Relaxed surfaces of Sr5Ta4O15 (P-3m1)

Miller indices refer to the conventional cell with roughly a = 5.7 Å, c = 11.5 Å. A slab's termination, or an adsorbate's site, needn't be the most stable one. Unless it was free, the lattice is the bulk crystal's, which may come from another functional.

A (0001) slab (15 O, 5 Sr and 4 Ta atoms), relaxed in r2SCAN+rVV10 with the first 6 atoms held:
24
Lattice="5.6438 0 0 -2.8219 4.8877 0 0 0 25.4715" pbc="T T F"
Ta 0 3.258 11.529
Sr 0 0 12.736
O 2.822 0 12.736
O -1.411 2.444 12.736
O 1.411 2.444 12.736
Ta 2.822 1.629 13.943
Sr 0 3.258 8.04
O 1.422 0.821 8.195
O 4.222 0.821 8.195
O 2.822 3.246 8.195
Ta 0 0 9.023
Sr 2.822 1.629 10.083
O 0 1.633 10.48
O -1.407 4.071 10.48
O 1.407 4.071 10.48
O 1.414 0.817 14.991
O 4.229 0.817 14.991
O 2.822 3.254 14.991
Sr 0 3.258 15.388
Ta 0 0 16.449
O 0 1.642 17.277
O -1.4 4.067 17.277
O 1.4 4.067 17.277
Sr 2.822 1.629 17.432

A (01-13) slab (60 O, 20 Sr and 16 Ta atoms), relaxed in r2SCAN+rVV10 with the first 32 atoms held:
96
Lattice="5.6438 0 0 -2.8219 18.622 0 0 0 27.5357" pbc="T T F"
Ta 2.822 16.364 12.132
O -1.434 11.121 12.244
O 1.434 11.121 12.244
O 0 3.849 12.261
Sr 2.822 3.849 12.261
O -1.388 15.198 12.279
O 1.388 15.198 12.279
Ta 0 9.955 12.39
O 2.822 1.213 13.015
O 1.395 8.431 13.031
O 4.249 8.431 13.031
Sr 0 0.995 13.263
Ta 2.822 7.158 13.32
Sr 0 13.367 13.318
O 2.822 13.014 13.726
O 1.411 5.773 13.768
O 4.233 5.773 13.768
O 2.822 17.153 13.81
Ta 0 4.387 14.216
Sr 0 16.801 14.218
Sr 2.822 10.55 14.273
O 1.427 3.115 14.505
O 4.217 3.115 14.505
O 0 10.333 14.52
Ta 2.822 1.591 15.145
O 1.388 0.425 15.292
O 4.256 0.425 15.292
Sr 0 7.697 15.274
O 2.822 7.697 15.274
O -1.388 14.97 15.257
O 1.388 14.97 15.257
Ta 2.822 13.803 15.403
O 2.985 16.739 7.485
O 2.831 5.16 7.684
O 1.643 13.826 7.863
O -0.685 11.309 8.209
Ta 3.015 15.088 8.223
Sr 0.017 8.974 8.288
O -0.948 14.345 8.356
Sr 2.884 2.843 8.455
O -0.029 2.468 8.579
Ta 0.483 12.541 8.872
Sr 0.047 0.003 9.172
O 2.792 0.318 9.199
O 1.443 7.334 9.227
O 4.115 7.447 9.164
Ta 2.838 6.057 9.253
O 1.864 11.39 9.353
O 1.518 4.507 10.048
O 4.269 4.666 10.027
O 2.719 15.597 10
Ta 0.007 3.307 10.271
Sr 0.017 15.753 10.33
Sr 2.772 9.283 10.566
O 0.109 13.21 10.581
O -0.012 9.196 10.687
O 4.091 2.062 10.806
O 1.26 1.843 10.902
Ta 2.808 0.562 11.092
Sr -0.01 6.627 11.185
Sr 2.857 12.927 11.249
O -1.406 17.749 11.349
O 1.463 17.855 11.369
O 2.824 6.561 11.483
O 0.002 4.985 16.053
O 1.463 12.313 16.167
O -1.406 12.419 16.186
Sr 2.857 17.24 16.287
Sr 2.811 4.919 16.351
Ta -0.014 10.983 16.443
O 4.082 9.703 16.634
O 1.269 9.484 16.729
O 2.81 2.35 16.848
Sr -0.05 2.263 16.969
O 0.109 16.958 16.955
Sr 0.017 14.415 17.205
Ta 2.829 8.238 17.265
O 1.447 6.88 17.509
O 4.34 7.039 17.488
O 2.719 14.57 17.536
O 4.686 0.155 18.183
O 4.265 4.212 18.309
Ta 0.016 5.489 18.283
O -0.029 11.227 18.337
O 1.293 4.099 18.372
Sr 2.868 11.543 18.364
Ta 0.483 17.627 18.664
O 2.793 9.078 18.957
Sr 0.062 8.703 19.08
Sr 2.839 2.572 19.248
O -0.948 15.823 19.18
O 2.137 0.236 19.327
Ta 3.015 15.08 19.313
O 1.643 16.342 19.673
O 0.01 6.386 19.852
O 2.985 13.428 20.051

A (01-12) slab (45 O, 15 Sr and 12 Ta atoms), relaxed in r2SCAN+rVV10 with the first 32 atoms held:
72
Lattice="5.6438 0 0 0 15.0775 0 0 0 26.5637" pbc="T T F"
O 1.395 7.505 11.23
O 4.249 7.505 11.23
Ta 2.822 6.2 11.259
O 1.411 4.753 11.421
O 4.233 4.753 11.421
O 1.427 2.002 11.612
O 4.217 2.002 11.612
Ta 0 3.306 11.584
O 1.388 14.286 11.846
O 4.256 14.286 11.846
Ta 2.822 0.38 11.935
Sr 0 12.284 12.498
O 2.822 11.857 12.827
Sr 2.822 9.334 12.871
O 0 9.071 13.07
Sr 0 6.338 13.282
O 2.822 6.338 13.282
O 0 3.604 13.494
O 2.822 0.818 13.737
Sr 2.822 3.342 13.693
Sr 0 0.391 14.066
Ta 2.822 12.295 14.629
O 1.388 13.467 14.718
O 4.256 13.467 14.718
Ta 0 9.369 14.98
O 1.427 10.673 14.952
O 4.217 10.673 14.952
O 1.411 7.922 15.142
O 4.233 7.922 15.142
O 1.395 5.171 15.333
O 4.249 5.171 15.333
Ta 2.822 6.475 15.305
O 1.471 14.211 7.281
O 3.057 1.84 7.449
O 4.944 11.374 7.362
Ta 2.965 0.095 7.886
O 4.591 14.292 7.901
Ta 0.434 12.614 8.046
O 2.02 11.671 8.265
Sr 3.529 9.772 8.36
O 5.594 8.517 9.062
O 2.821 5.809 9.378
Sr 2.838 3.242 9.54
Sr 0.01 5.978 9.469
O 0.006 3.32 9.624
O 2.703 0.327 9.742
O 0.127 12.85 9.86
Sr 0.01 0.293 10.051
Sr 2.797 12.377 10.472
Ta 0.03 9.083 10.847
O 4.223 10.3 10.779
O 1.368 10.351 11.036
O 1.368 2.324 15.527
Ta 0.03 3.593 15.716
O 4.223 2.376 15.784
Sr 2.797 0.298 16.092
Sr 0.01 12.383 16.512
O 0.127 14.903 16.704
O 2.703 12.349 16.821
O 0.006 9.355 16.94
Sr 2.838 9.433 17.024
Sr 0.01 6.697 17.095
O 2.821 6.867 17.186
O 5.594 4.158 17.501
Sr 3.529 2.903 18.204
O 2.02 1.005 18.299
Ta 0.434 0.062 18.517
Ta 2.965 12.581 18.678
O 4.591 13.461 18.663
O 3.057 10.836 19.115
O 4.944 1.301 19.202
O 1.471 13.542 19.282

A (10-13) slab (60 O, 20 Sr and 16 Ta atoms), relaxed in r2SCAN+rVV10 with the first 38 atoms held:
96
Lattice="5.6438 0 0 2.8219 18.622 0 0 0 27.4517" pbc="T T F"
O 2.822 0.227 11.727
O 5.644 14.873 11.946
Ta 5.644 17.031 12.09
Sr 5.644 0.539 12.167
Sr 2.822 6.789 12.222
Sr 2.822 10.925 12.219
O 5.644 10.925 12.219
Ta 5.644 12.952 12.166
Sr 2.822 15.061 12.217
Sr 2.822 2.689 12.271
Ta 5.644 4.819 12.348
Ta 5.644 8.898 12.273
O 5.644 6.977 12.493
O 5.644 3.001 12.712
O 4.21 16.894 13.258
O 7.077 16.894 13.258
O 4.217 12.926 13.47
O 7.071 12.926 13.47
O 1.411 9 13.726
O 4.233 9 13.726
O 1.395 5.075 13.982
O 4.249 5.075 13.982
O 1.388 1.107 14.194
O 4.256 1.107 14.194
O 2.822 15 14.74
O 2.822 11.024 14.959
Ta 2.822 13.182 15.103
Sr 5.644 2.94 15.235
O 2.822 7.076 15.232
Sr 5.644 7.076 15.232
Ta 2.822 9.103 15.178
Sr 5.644 11.212 15.23
Sr 5.644 15.312 15.18
Ta 2.822 5.049 15.286
Sr 2.822 17.462 15.284
Ta 2.822 0.97 15.361
O 2.822 3.128 15.506
O 5.644 17.774 15.725
O 5.124 3.352 7.975
O 7.181 12.901 7.988
O 1.486 8.648 8.099
Sr 5.933 10.812 8.08
O 4.373 12.667 8.148
O 6.97 16.803 8.093
O 4.393 8.951 8.213
O 0.448 0.141 8.529
Ta 5.811 2.007 9
Sr 5.716 14.503 9.115
Sr 2.968 0.087 9.233
Sr 3.056 4.494 9.213
Ta 2.884 12.682 9.23
Ta 2.794 16.753 9.196
Ta 2.907 8.78 9.261
O 2.978 14.893 9.315
Sr 5.708 7.18 9.423
O 3.098 6.857 9.527
O 2.628 10.789 9.56
O 1.829 2.391 9.713
O 4.628 16.853 10.188
O 4.574 1.83 10.321
O 7.038 12.982 10.747
O 7.477 17.127 10.718
O 1.407 8.694 10.943
O 4.139 12.904 10.863
O 1.29 5.001 11.003
O 4.188 8.825 11.017
O 4.095 4.776 11.286
O 6.917 13.225 16.166
O 7.009 9.176 16.435
O 4.112 13 16.449
O 4.229 9.307 16.508
O 1.317 5.097 16.589
O 4.655 0.874 16.734
O 4.216 5.019 16.705
O 7.395 16.171 17.13
O 1.806 1.148 17.264
O 4.651 15.61 17.739
O 5.449 7.212 17.892
O 5.92 11.144 17.925
Sr 2.886 10.821 18.029
O 5.8 3.108 18.137
Ta 5.705 5.319 18.221
Ta 5.729 9.221 18.19
Sr 5.878 13.507 18.238
Sr 5.79 17.914 18.219
Ta 5.615 1.248 18.255
Sr 2.894 3.498 18.337
Ta 2.989 15.994 18.452
O 3.269 17.86 18.922
O 1.571 9.05 19.239
O 1.551 5.334 19.304
O 4.148 1.198 19.359
Sr 3.111 7.189 19.372
O 4.308 9.353 19.353
O 4.359 5.1 19.463
O 2.302 14.649 19.476
